Relaxed crystal structures

Mg3Rh5B2 (P4/mbm), relaxed in PBE:
{"group": "P4/mbm", "cell": {"a": 9.507, "c": 2.944}, "sites": [["Mg", "2a", 0, 0, 0], ["Mg", "4g", 0.177, 0.677, 0], ["Rh", "2c", 0, 0.5, 0.5], ["Rh", "8j", 0.071, 0.2209, 0.5], ["B", "4g", 0.3746, 0.8746, 0]]}

MgHf2Rh5B2 (P4/mbm), relaxed in PBE:
{"group": "P4/mbm", "cell": {"a": 9.32, "c": 3.178}, "sites": [["Mg", "2a", 0, 0, 0], ["Hf", "4g", 0.1764, 0.6764, 0], ["Rh", "2c", 0, 0.5, 0.5], ["Rh", "8j", 0.0711, 0.2213, 0.5], ["B", "4g", 0.3767, 0.8767, 0]]}

MgTaRh2 (Fm-3m), relaxed in PBE:
{"group": "Fm-3m", "cell": {"a": 6.291}, "sites": [["Mg", "4a", 0, 0, 0], ["Ta", "4b", 0.5, 0.5, 0.5], ["Rh", "8c", 0.25, 0.25, 0.25]]}

MgHfRh2 (Fm-3m), relaxed in PBE:
{"group": "Fm-3m", "cell": {"a": 6.378}, "sites": [["Mg", "4a", 0, 0, 0], ["Hf", "4b", 0.5, 0.5, 0.5], ["Rh", "8c", 0.25, 0.25, 0.25]]}

MgHf4OsRh4 (R-3m), relaxed in PBE:
{"group": "R-3m", "cell": {"a": 4.592, "c": 28.057}, "sites": [["Mg", "3a", 0, 0, 0], ["Rh", "6c", 0, 0, 0.1004], ["Hf", "6c", 0, 0, 0.2001], ["Rh", "6c", 0, 0, 0.2983], ["Hf", "6c", 0, 0, 0.3973], ["Os", "3b", 0, 0, 0.5]]}

MgHf2Ta4Rh4 (R-3m), relaxed in PBE:
{"group": "R-3m", "cell": {"a": 4.574, "c": 31.083}, "sites": [["Mg", "3a", 0, 0, 0], ["Rh", "6c", 0, 0, 0.0929], ["Ta", "6c", 0, 0, 0.1809], ["Hf", "6c", 0, 0, 0.276], ["Rh", "6c", 0, 0, 0.3648], ["Ta", "6c", 0, 0, 0.453]]}

MgTa2Rh4Ir4 (P4/mmm), relaxed in PBE:
{"group": "P4/mmm", "cell": {"a": 3.936, "c": 11.25}, "sites": [["Mg", "1a", 0, 0, 0], ["Ta", "2g", 0, 0, 0.3244], ["Rh", "4i", 0, 0.5, 0.1622], ["Ir", "2h", 0.5, 0.5, 0.327], ["Ir", "2e", 0, 0.5, 0.5]]}

Mg2Hf7Os3Rh6 (P-3m1), relaxed in PBE:
{"group": "P-3m1", "cell": {"a": 4.579, "c": 16.786}, "sites": [["Hf", "1a", 0, 0, 0], ["Rh", "2d", "1/3", "2/3", 0.0537], ["Mg", "2d", "1/3", "2/3", 0.8908], ["Rh", "2c", 0, 0, 0.1661], ["Hf", "2d", "1/3", "2/3", 0.2155], ["Rh", "2d", "1/3", "2/3", 0.7235], ["Hf", "2c", 0, 0, 0.3321], ["Os", "2d", "1/3", "2/3", 0.3858], ["Hf", "2d", "1/3", "2/3", 0.5558], ["Os", "1b", 0, 0, 0.5]]}

Mg2Hf5W5Rh6 (P-3m1), relaxed in PBE:
{"group": "P-3m1", "cell": {"a": 4.534, "c": 16.904}, "sites": [["Hf", "1a", 0, 0, 0], ["Rh", "2d", "1/3", "2/3", 0.0538], ["Mg", "2d", "1/3", "2/3", 0.8907], ["Rh", "2c", 0, 0, 0.1651], ["Hf", "2d", "1/3", "2/3", 0.2151], ["Rh", "2d", "1/3", "2/3", 0.7226], ["Hf", "2c", 0, 0, 0.3304], ["W", "2d", "1/3", "2/3", 0.3932], ["W", "2d", "1/3", "2/3", 0.5541], ["W", "1b", 0, 0, 0.5]]}

MgHf3ReRh3 (R3m), relaxed in PBE:
{"group": "R3m", "cell": {"a": 4.571, "c": 22.499}, "sites": [["Mg", "3a", 0, 0, 0], ["Rh", "3a", 0, 0, 0.1248], ["Hf", "3a", 0, 0, 0.2528], ["Rh", "3a", 0, 0, 0.3769], ["Hf", "3a", 0, 0, 0.5005], ["Rh", "3a", 0, 0, 0.6244], ["Hf", "3a", 0, 0, 0.7471], ["Re", "3a", 0, 0, 0.8728]]}

Mg2Hf8Re3Rh7 (R3m), relaxed in PBE:
{"group": "R3m", "cell": {"a": 4.584, "c": 56.216}, "sites": [["Mg", "3a", 0, 0, 0], ["Rh", "3a", 0, 0, 0.0488], ["Hf", "3a", 0, 0, 0.0969], ["Re", "3a", 0, 0, 0.1479], ["Hf", "3a", 0, 0, 0.1991], ["Rh", "3a", 0, 0, 0.2498], ["Hf", "3a", 0, 0, 0.3015], ["Rh", "3a", 0, 0, 0.3504], ["Mg", "3a", 0, 0, 0.3985], ["Rh", "3a", 0, 0, 0.448], ["Hf", "3a", 0, 0, 0.4985], ["Re", "3a", 0, 0, 0.5491], ["Hf", "3a", 0, 0, 0.6003], ["Rh", "3a", 0, 0, 0.6504], ["Hf", "3a", 0, 0, 0.699], ["Rh", "3a", 0, 0, 0.7487], ["Hf", "3a", 0, 0, 0.7982], ["Rh", "3a", 0, 0, 0.8485], ["Hf", "3a", 0, 0, 0.8997], ["Re", "3a", 0, 0, 0.9496]]}

MgHf3OsRh3 (P4/nmm), relaxed in PBE:
{"group": "P4/nmm", "origin": 1, "cell": {"a": 4.594, "c": 12.806}, "sites": [["Rh", "2a", 0, 0, 0], ["Mg", "2c", 0, 0.5, 0.1246], ["Hf", "2c", 0, 0.5, 0.8819], ["Rh", "4f", 0, 0, 0.2488], ["Hf", "2c", 0, 0.5, 0.3701], ["Hf", "2c", 0, 0.5, 0.6268], ["Os", "2b", 0, 0, 0.5]]}

MgHf5OsRh4 (R3m), relaxed in PBE:
{"group": "R3m", "cell": {"a": 4.575, "c": 31.946}, "sites": [["Mg", "3a", 0, 0, 0], ["Rh", "3a", 0, 0, 0.0886], ["Hf", "3a", 0, 0, 0.1757], ["Hf", "3a", 0, 0, 0.2784], ["Rh", "3a", 0, 0, 0.3643], ["Hf", "3a", 0, 0, 0.4511], ["Hf", "3a", 0, 0, 0.5515], ["Rh", "3a", 0, 0, 0.6363], ["Hf", "3a", 0, 0, 0.724], ["Os", "3a", 0, 0, 0.8133], ["Rh", "3a", 0, 0, 0.9108]]}
